Relaxed structures from a DFT study of an O vacancy holding one H in amorphous InGaZnO4 of low density (5.53 g/cm³)

They can include metastable forms and reference structures, such as a clean host or a free molecule. Learned potentials proposed many of the starting structures, and made any amorphous part.

A periodic cell (Ga24HIn24O95Zn24, charge +1), relaxed in r2SCAN:
168
Lattice="13.19 0 0 0 13.19 0 0 0 13.19" pbc="T T T"
O 1.667 3.64 -0.001
In 8.022 4.749 0.129
Zn 8.362 7.671 0.13
In 11.391 4.715 0.339
Zn 12.949 7.708 0.338
O 11.291 11.714 0.319
O 5.556 0.948 0.399
Ga 3.145 7.183 0.454
O 0.329 0.729 0.57
Ga 5.72 9.414 0.584
Zn 9.401 12.597 0.586
O 9.912 1.271 0.688
O 4.436 3.854 0.667
O 9.684 8.912 0.684
O 4.579 8.056 1.168
O 7.408 3.027 1.25
Zn 11.761 1.297 1.406
O 7.637 6.41 1.532
O 9.764 4.699 1.68
O 0.616 11.167 1.669
Zn 1.4 4.381 1.762
O 2.468 6.137 1.791
O 3.316 12.544 1.827
O 12.75 4.758 1.987
Ga 11.998 11.345 1.969
Zn 1.446 12.983 2
O 8.818 11.56 2.07
In 6.443 1.305 2.217
O 0.178 7.892 2.191
O 6.699 9.197 2.236
In 9.179 2.703 2.402
Ga 4.208 3.884 2.477
In 5.949 7.114 2.648
In 9.017 9.566 2.555
O 11.233 2.477 2.949
O 11.525 12.8 3.002
O 2.532 3.558 3.085
Ga 1.561 7.041 3.099
O 11.159 10.102 3.117
O 5.172 5.269 3.193
O 6.085 12.642 3.179
O 8.2 1.165 3.35
In 9.086 5.931 3.312
H 9.389 7.864 3.342
O 5.389 2.701 3.403
Ga 4.282 12.35 3.371
O 0.858 0.821 3.547
Ga 11.944 4.119 3.502
Zn 12.365 8.715 3.559
In 8.123 12.389 3.84
Ga 6.091 9.954 3.872
Zn 12.212 1.106 4.077
O 8.371 3.966 4.1
O 4.434 10.688 4.111
Ga 6.528 4.415 4.228
O 2.319 8.299 4.222
O 10.932 5.427 4.292
O 7.2 6.328 4.336
O 3.669 0.512 4.439
O 1.018 5.896 4.51
O 7.785 10.337 4.456
O 5.45 8.336 4.587
Zn 11.107 11.602 4.558
Zn 1.639 4.057 4.716
Ga 1.959 0.896 4.944
O 12.968 3.393 4.926
Zn 3.669 9.224 5.222
In 4.735 2.074 5.348
O 12.608 8.065 5.316
O 9.433 12.07 5.506
Zn 12.208 6.137 5.564
Zn 1.382 7.504 5.67
O 5.877 3.732 5.817
Ga 6.554 7.385 5.761
O 11.63 1.127 5.896
O 2.47 2.554 5.871
O 12.172 10.918 5.945
Zn 8.993 3.745 6.099
O 1.656 12.897 6.311
Ga 12.212 2.776 6.526
O 7.998 8.283 6.481
In 8.394 10.437 6.723
O 8.171 5.362 6.853
In 9.999 0.325 6.958
O 4.881 0.83 6.991
O 8.692 1.969 6.954
O 5.459 6.628 6.989
In 11.893 9.054 6.983
O 10.791 3.796 7.076
O 10.794 6.848 7.096
O 3.444 9.591 7.14
O 6.51 11.165 7.205
Zn 6.305 4.91 7.314
O 13.085 5.348 7.322
In 0.017 12.027 7.328
Ga 8.937 6.946 7.392
O 1.344 7.601 7.513
Ga 1.964 2.855 7.676
In 3.182 12.986 7.737
O 10.07 9.617 7.796
O 0.216 2.33 7.912
Ga 11.369 5.291 7.992
O 2.426 4.518 8.167
Ga 2.032 9.151 8.213
O 0.281 10.024 8.173
Zn 5.114 10.246 8.228
Zn 6.827 12.737 8.18
O 8.833 12.324 8.301
Ga 1.331 5.985 8.405
O 11.616 13.03 8.385
Zn 5.131 2.05 8.501
Zn 4.959 7.37 8.705
O 3.069 1.775 8.775
O 5.48 3.918 8.829
In 8.224 2.259 8.949
O 3.985 11.638 9.046
O 1.314 12.676 9.004
O 8.933 7.309 9.202
O 6.568 1.057 9.253
O 3.212 6.72 9.385
O 5.861 8.929 9.366
O 8.23 4.217 9.519
Zn 3.846 4.853 9.505
Ga 9.999 8.907 9.529
In 13.025 0.934 9.554
O 11.219 5.254 9.811
O 11.727 8.143 9.831
O 5.952 6.276 10.089
O 1.944 9.137 10.094
In 10.052 12.487 10.065
Ga 6.585 4.605 10.245
O 0.791 6.366 10.202
O 9.442 1.319 10.264
In 13.003 9.817 10.341
O 11.07 10.662 10.342
In 7.259 7.851 10.55
Zn 9.426 5.325 10.598
In 2.622 11.671 10.604
Ga 2.895 1.83 10.652
Ga 12.205 6.553 10.664
O 1.061 1.959 10.934
Ga 2.277 7.354 10.895
O 8.867 9.311 10.932
O 3.663 3.471 10.975
O 11.724 0.504 11.167
O 3.409 0.301 11.467
O 0.687 11.437 11.473
In 10.325 2.053 11.945
O 6.635 3.944 11.913
O 8.366 6.37 11.879
O 9.012 11.842 11.989
O 3.263 6.12 12.132
Zn 7.519 10.648 12.068
O 9.787 4.062 12.195
In 10.47 10.077 12.341
Zn 12.681 12.616 12.438
Ga 3.256 4.317 12.545
O 12.081 6.357 12.487
O 6.867 8.75 12.509
O 12.556 9.302 12.476
O 3.193 10.861 12.488
Ga 0.59 2.265 12.685
O 1.828 8.141 12.727
Zn 5.817 2.671 12.955
O 12.068 2.816 12.969
In 1.332 10.207 13.156
O 5.936 11.125 13.186
In 4.353 12.514 13.17

A periodic cell (Ga24HIn24O95Zn24, charge +1), relaxed in HSE06:
168
Lattice="13.19 0 0 0 13.19 0 0 0 13.19" pbc="T T T"
O 1.659 3.64 0.003
In 8.024 4.742 0.127
Zn 8.385 7.668 0.114
In 11.389 4.708 0.344
Zn 12.938 7.715 0.339
O 11.3 11.7 0.313
O 5.588 0.931 0.396
Ga 3.151 7.191 0.454
O 0.325 0.732 0.565
Ga 5.742 9.399 0.574
Zn 9.41 12.577 0.587
O 9.914 1.257 0.688
O 4.416 3.826 0.666
O 9.695 8.924 0.67
O 4.607 8.039 1.151
O 7.416 3.029 1.254
Zn 11.753 1.279 1.418
O 7.657 6.408 1.53
O 0.626 11.166 1.639
O 9.764 4.688 1.679
Zn 1.401 4.409 1.756
O 2.463 6.168 1.796
O 3.334 12.561 1.824
O 12.742 4.749 1.982
Ga 12.016 11.346 1.958
Zn 1.455 12.985 1.995
O 8.831 11.552 2.092
In 6.445 1.309 2.216
O 0.168 7.893 2.196
O 6.711 9.189 2.23
In 9.177 2.699 2.402
Ga 4.21 3.876 2.474
In 9.035 9.564 2.537
In 5.966 7.104 2.633
O 11.226 2.486 2.947
O 11.558 12.811 2.983
O 2.534 3.59 3.086
Ga 1.555 7.06 3.106
O 11.176 10.118 3.116
O 5.202 5.256 3.155
O 6.088 12.661 3.186
O 8.206 1.15 3.322
In 9.072 5.915 3.295
H 9.372 7.884 3.342
O 5.376 2.685 3.396
Ga 4.291 12.353 3.369
Ga 11.935 4.131 3.498
O 0.872 0.808 3.563
Zn 12.368 8.719 3.564
In 8.11 12.386 3.839
Ga 6.089 9.933 3.858
Zn 12.226 1.129 4.075
O 8.363 3.958 4.097
O 4.444 10.685 4.092
Ga 6.529 4.41 4.221
O 2.281 8.315 4.245
O 10.915 5.446 4.262
O 7.202 6.322 4.325
O 3.673 0.502 4.447
O 1 5.904 4.493
O 7.762 10.348 4.464
Zn 11.103 11.625 4.541
O 5.445 8.321 4.562
Zn 1.62 4.064 4.709
O 12.948 3.397 4.923
Ga 1.968 0.882 4.956
Zn 3.654 9.237 5.213
In 4.716 2.078 5.338
O 12.572 8.086 5.339
O 9.422 12.067 5.502
Zn 12.117 6.172 5.591
Ga 6.541 7.377 5.745
Zn 1.344 7.471 5.675
O 5.847 3.736 5.794
O 11.619 1.134 5.889
O 2.459 2.551 5.87
O 12.178 10.981 5.949
Zn 8.982 3.734 6.124
O 1.673 12.899 6.333
Ga 12.205 2.774 6.524
O 7.991 8.266 6.457
In 8.38 10.405 6.688
O 8.139 5.345 6.859
In 10.014 0.309 6.955
O 4.85 0.86 6.984
O 8.719 1.955 6.988
O 5.452 6.641 6.984
In 11.891 9.139 6.959
O 10.797 3.798 7.078
O 10.758 6.812 7.098
O 3.444 9.6 7.143
Zn 6.264 4.909 7.301
O 13.067 5.375 7.333
O 6.549 11.15 7.259
In 0.038 12.047 7.345
Ga 8.912 6.926 7.381
O 1.388 7.588 7.516
Ga 1.962 2.853 7.674
O 10.063 9.612 7.775
In 3.19 13.002 7.752
O 0.213 2.337 7.909
Ga 11.361 5.284 8.009
O 2.402 4.517 8.169
Ga 2.036 9.147 8.21
O 0.284 10.03 8.161
Zn 6.894 12.714 8.231
Zn 5.11 10.247 8.251
O 8.879 12.348 8.328
Ga 1.316 5.985 8.412
O 11.641 13.049 8.379
Zn 5.143 2.046 8.503
Zn 4.966 7.361 8.723
O 3.064 1.784 8.783
O 5.473 3.919 8.838
In 8.247 2.23 8.973
O 1.316 12.701 9.013
O 3.963 11.646 9.051
O 8.914 7.325 9.177
O 6.58 1.057 9.252
O 3.221 6.707 9.41
O 5.856 8.925 9.389
O 8.229 4.18 9.536
Zn 3.825 4.834 9.505
Ga 9.998 8.887 9.509
In 13.03 0.951 9.553
O 11.214 5.262 9.823
O 11.72 8.144 9.848
O 5.991 6.273 10.08
O 1.92 9.118 10.085
In 10.082 12.493 10.077
Ga 6.588 4.596 10.246
O 0.784 6.366 10.207
O 9.439 1.305 10.308
In 13.004 9.81 10.334
O 11.088 10.672 10.338
In 7.272 7.849 10.543
Zn 9.427 5.278 10.618
In 2.62 11.709 10.613
Ga 2.886 1.836 10.656
Ga 12.203 6.554 10.676
O 1.058 1.957 10.944
Ga 2.273 7.35 10.896
O 8.891 9.299 10.922
O 3.65 3.471 10.985
O 11.738 0.514 11.159
O 3.421 0.318 11.472
O 0.69 11.428 11.456
O 6.63 3.954 11.921
O 8.379 6.355 11.88
In 10.33 2.044 11.966
O 9.023 11.824 11.988
O 3.248 6.115 12.148
Zn 7.517 10.648 12.052
O 9.786 4.042 12.216
In 10.479 10.074 12.321
Zn 12.687 12.613 12.428
O 12.076 6.348 12.496
O 6.889 8.748 12.499
O 12.566 9.302 12.464
O 3.179 10.897 12.481
Ga 3.245 4.315 12.55
Ga 0.581 2.269 12.691
O 1.848 8.156 12.727
Zn 5.819 2.671 12.962
O 12.063 2.821 12.965
In 1.337 10.209 13.13
O 5.922 11.106 13.168
In 4.364 12.517 13.172

A periodic cell (Ga24HIn24O95Zn24, net moment 1 μB), relaxed in r2SCAN:
168
Lattice="13.19 0 0 0 13.19 0 0 0 13.19" pbc="T T T"
O 1.674 3.612 0.034
In 4.319 12.493 0.018
In 8.031 4.735 0.119
Zn 8.359 7.673 0.115
In 1.27 9.995 0.107
In 11.386 4.686 0.337
O 11.269 11.719 0.329
O 5.58 0.912 0.385
Ga 3.183 7.121 0.374
Ga 5.691 9.405 0.544
O 0.319 0.73 0.588
O 9.655 8.952 0.635
Zn 9.389 12.595 0.579
O 9.906 1.27 0.689
O 4.45 3.787 0.691
Zn 12.265 7.766 0.659
O 4.609 8.002 1.125
O 7.402 3.019 1.245
Zn 11.747 1.247 1.427
O 7.67 6.423 1.533
O 0.591 11.234 1.644
O 9.755 4.656 1.664
Zn 1.408 4.436 1.775
O 2.533 6.127 1.767
O 3.322 12.627 1.875
O 12.742 4.739 1.984
O 0.537 8.245 1.995
Ga 11.987 11.323 1.977
Zn 1.438 12.992 2.019
H 11.316 7.387 2.102
O 8.773 11.571 2.051
In 6.423 1.311 2.22
O 6.658 9.227 2.215
In 9.178 2.687 2.4
Ga 4.213 3.887 2.494
In 9.001 9.568 2.534
In 5.959 7.132 2.643
O 11.237 2.46 2.96
Ga 1.663 7.174 3.01
O 11.499 12.799 2.989
O 2.536 3.574 3.1
O 11.139 10.078 3.108
O 5.206 5.27 3.185
O 6.074 12.66 3.198
In 9.105 5.933 3.273
Zn 12.159 8.399 3.26
O 8.186 1.173 3.355
O 5.388 2.701 3.431
Ga 4.273 12.382 3.413
Ga 11.947 4.105 3.502
O 0.852 0.816 3.59
In 8.118 12.396 3.834
Ga 6.077 9.976 3.854
Zn 12.199 1.074 4.091
O 8.373 3.968 4.093
O 4.427 10.711 4.122
Ga 6.542 4.41 4.229
O 10.893 5.377 4.316
O 7.234 6.353 4.321
O 2.433 8.28 4.253
O 0.994 5.958 4.364
O 3.662 0.528 4.499
O 7.757 10.363 4.474
Zn 11.085 11.553 4.526
O 5.468 8.354 4.585
Zn 1.631 4.125 4.699
Ga 1.95 0.924 4.988
O 12.977 3.448 4.95
O 12.543 8.071 5.157
Zn 3.701 9.255 5.264
In 4.731 2.09 5.389
Zn 12.19 6.151 5.529
O 9.436 12.08 5.496
Zn 1.308 7.526 5.579
Ga 6.574 7.403 5.748
O 5.883 3.75 5.829
O 11.618 1.175 5.898
O 2.465 2.596 5.891
O 12.172 10.973 5.933
Zn 9.023 3.775 6.082
O 1.648 12.944 6.374
Ga 12.218 2.807 6.539
O 8.011 8.3 6.477
In 8.381 10.459 6.72
O 8.18 5.378 6.849
In 11.866 9.079 6.849
In 10.004 0.336 6.942
O 8.707 1.993 6.937
O 4.872 0.834 7.035
O 5.478 6.644 6.976
O 10.803 3.832 7.1
O 10.812 6.875 7.076
O 3.433 9.702 7.142
O 6.503 11.186 7.234
Zn 6.313 4.925 7.325
O 13.105 5.387 7.291
Ga 8.951 6.961 7.381
O 1.418 7.603 7.432
In 0.014 12.018 7.358
Ga 1.958 2.857 7.7
O 10.079 9.634 7.762
In 3.174 12.963 7.806
O 0.208 2.339 7.933
Ga 11.401 5.333 7.998
O 0.231 9.983 8.127
O 2.409 4.513 8.226
Ga 2.004 9.183 8.153
Zn 6.826 12.765 8.192
Zn 5.104 10.277 8.267
O 8.833 12.344 8.289
Ga 1.351 6.02 8.382
O 11.612 13.046 8.382
Zn 5.121 2.062 8.539
Zn 4.975 7.371 8.695
O 3.05 1.757 8.798
O 5.468 3.937 8.842
In 8.249 2.283 8.932
O 3.996 11.651 9.138
O 1.288 12.621 9.058
O 8.954 7.327 9.187
O 6.591 1.091 9.266
O 3.229 6.725 9.369
O 5.863 8.934 9.361
O 8.233 4.236 9.516
Ga 10.018 8.931 9.502
In 13.024 0.921 9.574
Zn 3.826 4.84 9.57
O 11.249 5.282 9.815
O 11.717 8.145 9.869
O 1.958 9.195 10.024
In 10.068 12.496 10.044
O 5.975 6.291 10.079
O 9.507 1.348 10.215
Ga 6.59 4.617 10.249
O 0.795 6.425 10.172
O 11.082 10.665 10.31
In 13.007 9.78 10.351
In 7.281 7.864 10.532
Zn 9.456 5.316 10.601
Ga 2.882 1.769 10.676
Ga 12.224 6.574 10.716
In 2.608 11.542 10.694
Ga 2.311 7.38 10.86
O 8.856 9.351 10.884
O 1.052 1.955 10.95
O 3.687 3.392 10.997
O 11.741 0.452 11.193
O 3.354 0.239 11.505
O 0.674 11.308 11.553
In 10.342 2.027 11.943
O 6.622 3.949 11.915
O 8.378 6.364 11.871
Zn 7.511 10.661 12.045
O 9.004 11.869 11.96
O 3.308 6.014 12.086
O 9.776 4.033 12.178
In 10.459 10.12 12.303
O 12.012 6.358 12.517
O 6.873 8.75 12.489
O 12.481 9.223 12.548
Zn 12.729 12.564 12.473
Ga 3.272 4.246 12.567
O 2.037 8.157 12.562
O 3.132 10.828 12.631
Ga 0.589 2.254 12.708
Zn 5.836 2.641 12.944
O 12.066 2.807 12.949
O 5.915 11.114 13.137

A periodic cell (Ga24HIn24O95Zn24, net moment 1 μB), relaxed in HSE06:
168
Lattice="13.19 0 0 0 13.19 0 0 0 13.19" pbc="T T T"
O 1.698 3.604 0.045
Zn 8.54 7.662 0.135
In 8.048 4.755 0.158
O 11.319 11.677 0.316
O 5.647 0.915 0.355
In 11.421 4.687 0.367
Ga 3.156 7.174 0.426
Zn 12.134 7.928 0.493
Ga 5.755 9.387 0.539
Zn 9.441 12.607 0.548
O 0.327 0.724 0.557
O 10.093 8.758 0.591
O 9.961 1.269 0.671
O 4.448 3.788 0.672
O 4.677 7.956 1.064
O 7.445 3.024 1.25
Zn 11.768 1.172 1.457
O 7.771 6.444 1.553
O 0.667 11.135 1.577
O 9.809 4.651 1.714
Zn 1.425 4.472 1.756
O 2.316 6.29 1.776
O 3.352 12.613 1.798
O 12.747 4.676 2.026
Ga 12.071 11.256 1.951
O 8.752 11.58 1.986
Zn 1.464 12.955 1.966
In 6.459 1.307 2.198
O 12.998 7.845 2.213
O 6.609 9.246 2.233
In 9.209 2.678 2.404
In 9.057 9.587 2.368
Ga 4.258 3.876 2.476
In 6.035 7.131 2.603
O 11.617 12.767 2.932
O 11.253 2.4 2.969
Ga 1.313 7.155 3.04
O 2.576 3.673 3.096
O 5.273 5.27 3.103
O 11.127 10.117 3.103
O 6.067 12.666 3.155
O 8.223 1.124 3.298
O 5.402 2.679 3.389
In 9.181 5.873 3.357
H 10.107 7.514 3.411
Ga 4.274 12.375 3.356
O 0.908 0.795 3.537
Ga 11.993 4.016 3.549
Zn 11.75 8.333 3.569
In 8.088 12.354 3.802
Ga 6.017 9.953 3.869
Zn 12.267 1.048 4.089
O 8.369 3.946 4.091
O 4.364 10.702 4.076
Ga 6.565 4.448 4.217
O 2.157 8.355 4.177
O 7.254 6.357 4.318
O 3.691 0.532 4.444
O 10.902 5.15 4.464
O 0.891 5.931 4.458
Zn 11.079 11.587 4.493
O 5.402 8.315 4.557
O 7.619 10.435 4.567
Zn 1.647 4.137 4.707
Ga 1.99 0.943 4.937
O 13.049 3.309 4.954
Zn 3.572 9.223 5.149
In 4.746 2.097 5.334
O 12.443 8.04 5.348
O 9.43 12.069 5.461
Zn 1.241 7.514 5.62
Zn 12.091 6.105 5.652
Ga 6.532 7.402 5.726
O 5.821 3.791 5.769
O 11.667 1.107 5.894
O 2.511 2.597 5.865
O 12.181 11.054 5.926
Zn 9.074 3.751 6.09
O 1.695 12.959 6.317
Ga 12.253 2.743 6.548
O 7.996 8.254 6.451
In 8.347 10.406 6.659
In 10.021 0.313 6.905
O 8.729 1.965 6.932
O 8.148 5.303 6.853
In 11.885 9.223 6.904
O 4.894 0.881 6.981
O 5.486 6.662 7.003
O 10.725 6.718 7.14
O 3.452 9.613 7.09
O 10.836 3.708 7.182
Zn 6.274 4.914 7.294
O 6.559 11.154 7.343
In 0.055 12.107 7.313
O 13.074 5.354 7.373
Ga 8.895 6.893 7.382
O 1.414 7.584 7.464
Ga 2.003 2.879 7.67
O 10.053 9.619 7.733
In 3.22 13.022 7.728
O 0.271 2.324 7.92
Ga 11.37 5.237 8.067
Ga 2.041 9.162 8.145
O 0.291 10.055 8.089
O 2.417 4.54 8.202
Zn 5.107 10.237 8.267
O 8.901 12.391 8.302
Zn 6.916 12.739 8.258
Ga 1.32 6.011 8.419
O 11.662 13.091 8.368
Zn 5.176 2.069 8.506
Zn 5.001 7.371 8.744
O 3.103 1.799 8.768
O 5.492 3.947 8.846
In 8.305 2.268 8.922
O 3.975 11.657 9.025
O 1.341 12.713 8.988
O 8.884 7.346 9.167
O 6.631 1.108 9.251
O 3.24 6.736 9.418
O 8.261 4.201 9.547
Zn 3.839 4.86 9.541
O 5.848 8.942 9.456
Ga 9.995 8.878 9.456
In 13.067 0.953 9.565
O 11.712 8.159 9.834
O 11.248 5.263 9.88
O 1.931 9.175 10.006
In 10.131 12.542 10.019
O 6.01 6.29 10.112
O 0.788 6.429 10.21
O 9.495 1.354 10.27
Ga 6.618 4.612 10.252
In 13.024 9.823 10.262
O 11.122 10.715 10.256
Ga 2.918 1.833 10.639
In 7.297 7.862 10.585
In 2.633 11.701 10.587
Zn 9.465 5.26 10.666
Ga 12.21 6.597 10.717
Ga 2.301 7.401 10.888
O 8.92 9.339 10.884
O 1.097 1.952 10.952
O 3.688 3.457 10.986
O 11.766 0.506 11.159
O 3.465 0.315 11.43
O 0.693 11.43 11.411
O 6.649 3.99 11.936
O 8.413 6.369 11.89
O 9.059 11.851 11.945
In 10.372 2.057 11.951
Zn 7.531 10.699 12.023
O 3.241 6.053 12.153
In 10.507 10.139 12.213
O 9.78 4.031 12.254
O 12.595 9.307 12.391
Zn 12.713 12.592 12.427
O 11.935 6.388 12.519
O 3.166 10.945 12.469
Ga 3.27 4.278 12.562
O 2.068 8.244 12.591
O 7.053 8.775 12.577
Ga 0.607 2.263 12.699
Zn 5.865 2.665 12.944
O 12.103 2.858 12.883
In 1.338 10.149 13.063
O 5.9 11.077 13.058
In 4.376 12.528 13.143

A periodic cell (Ga24HIn24O95Zn24, charge -1), relaxed in r2SCAN:
168
Lattice="13.19 0 0 0 13.19 0 0 0 13.19" pbc="T T T"
O 1.667 3.572 0
O 5.896 11.011 -0.001
In 8.057 4.696 0.144
O 5.783 0.806 0.197
Ga 3.131 7.083 0.337
Zn 8.584 7.622 0.256
O 11.396 11.686 0.328
In 11.42 4.694 0.386
O 0.33 0.692 0.51
O 4.455 3.606 0.637
Zn 12.187 7.895 0.553
O 10.196 8.632 0.657
Ga 5.732 9.328 0.667
O 9.945 1.177 0.769
Zn 9.512 12.465 0.813
O 4.608 7.885 1.037
O 7.471 2.984 1.254
Zn 11.79 1.269 1.453
O 7.651 6.359 1.52
Zn 1.433 4.383 1.739
O 9.782 4.704 1.701
O 0.795 11.168 1.655
O 3.377 12.827 1.699
O 2.427 6.172 1.752
Ga 12.188 11.375 1.943
Zn 1.497 13.059 1.905
O 12.788 4.782 2.034
In 6.514 1.232 2.085
O 0.049 7.965 2.138
O 9.045 11.175 2.231
Ga 4.263 3.676 2.448
O 6.451 9.083 2.392
In 9.19 2.714 2.491
In 5.911 7.004 2.542
In 9.576 9.135 2.731
O 11.6 12.854 2.9
O 11.257 2.511 2.99
O 2.558 3.516 3.038
Ga 1.416 7.069 2.973
O 6.057 12.589 3.017
O 5.237 5.111 3.077
O 11.521 10.12 3.133
O 8.271 0.995 3.216
Ga 4.252 12.414 3.241
O 5.349 2.447 3.342
In 9.114 6.106 3.26
O 0.895 0.879 3.476
Ga 12.001 4.141 3.556
Zn 13.053 9.125 3.752
In 8.034 12.203 3.751
Ga 5.81 9.87 3.945
O 4.172 10.706 3.856
Zn 12.263 1.103 4.068
O 8.368 4.069 4.099
O 1.814 8.572 4.129
Ga 6.563 4.523 4.283
O 10.875 5.37 4.321
O 1.168 5.923 4.415
O 7.006 6.442 4.374
Zn 10.989 11.629 4.415
O 3.644 0.391 4.51
Zn 1.741 4.108 4.682
O 7.321 10.494 4.705
Ga 1.964 0.999 4.898
O 13.065 3.441 4.948
O 5.04 8.453 4.875
Zn 3.214 9.54 5.109
In 4.8 1.951 5.325
O 12.575 8.132 5.408
H 9.96 9.498 5.426
O 9.39 12.11 5.436
Zn 11.812 6.394 5.574
O 5.801 3.709 5.746
Zn 1.217 7.364 5.687
O 12.262 11.102 5.735
O 11.62 1.234 5.842
O 2.568 2.622 5.826
Ga 6.25 7.431 5.821
Zn 9.068 3.818 6.126
O 1.567 13.173 6.354
Ga 12.255 2.833 6.518
In 8.358 10.263 6.548
O 7.731 8.198 6.621
In 11.49 9.347 6.682
In 10.019 0.364 6.838
O 2.721 10.423 6.816
O 8.766 2.064 6.924
O 8.04 5.285 6.859
O 4.935 0.665 6.959
O 10.894 3.918 7.082
O 5.32 6.548 7.102
O 10.584 6.853 7.12
Zn 6.189 4.826 7.298
O 13.107 5.733 7.332
In 0.054 12.022 7.254
Ga 8.735 6.864 7.442
O 1.923 7.649 7.383
O 6.697 11.075 7.534
In 3.246 12.585 7.477
Ga 2.024 2.832 7.638
O 0.248 2.396 7.902
Ga 11.434 5.42 8.027
Ga 1.806 9.361 8.01
O 9.913 9.776 7.977
O 13.175 9.959 8.073
O 2.383 4.519 8.204
Zn 6.86 12.789 8.216
O 11.671 13.059 8.311
Ga 1.449 6.124 8.382
O 8.865 12.771 8.381
Zn 5.053 1.948 8.478
O 3.07 1.705 8.706
O 5.437 3.852 8.829
Zn 5.01 7.296 8.84
Zn 5.513 10.348 8.806
In 8.315 2.118 8.948
O 1.363 12.534 8.937
O 4.12 11.612 9.085
O 8.832 7.262 9.243
O 6.538 1.109 9.271
In 13.12 0.895 9.471
O 8.289 4.108 9.527
O 3.249 6.669 9.471
Ga 9.897 8.821 9.544
Zn 3.804 4.777 9.569
O 11.261 5.304 9.838
O 5.755 8.815 9.764
O 1.919 9.293 9.897
O 11.601 8.186 9.984
O 6.049 6.188 10.13
O 0.766 6.578 10.13
In 10.12 12.58 10.054
Ga 6.62 4.485 10.193
In 12.944 9.849 10.264
O 11.097 10.815 10.42
O 9.277 1.262 10.522
In 2.626 11.595 10.544
Ga 2.918 1.75 10.57
Zn 9.465 5.222 10.625
Ga 12.21 6.615 10.741
Ga 2.283 7.49 10.814
In 7.3 7.744 10.768
O 1.091 1.924 10.893
O 3.714 3.354 10.975
O 8.877 9.293 11.001
O 11.774 0.577 11.099
O 3.427 0.24 11.397
O 0.689 11.423 11.427
O 6.654 3.944 11.913
O 8.495 6.34 11.956
In 10.331 2.002 12.06
O 3.251 5.945 12.111
O 9.822 4.016 12.229
Zn 7.556 10.622 12.227
O 9.044 11.772 12.199
In 10.502 10.105 12.321
Zn 12.684 12.606 12.349
O 12.623 9.288 12.43
O 12.043 6.359 12.543
O 2.09 8.22 12.519
O 3.184 10.871 12.462
Ga 0.59 2.223 12.641
Ga 3.284 4.184 12.552
O 7.069 8.699 12.747
Zn 5.871 2.562 12.82
O 12.09 2.794 13.025
In 1.33 10.135 13.089
In 4.39 12.49 13.076
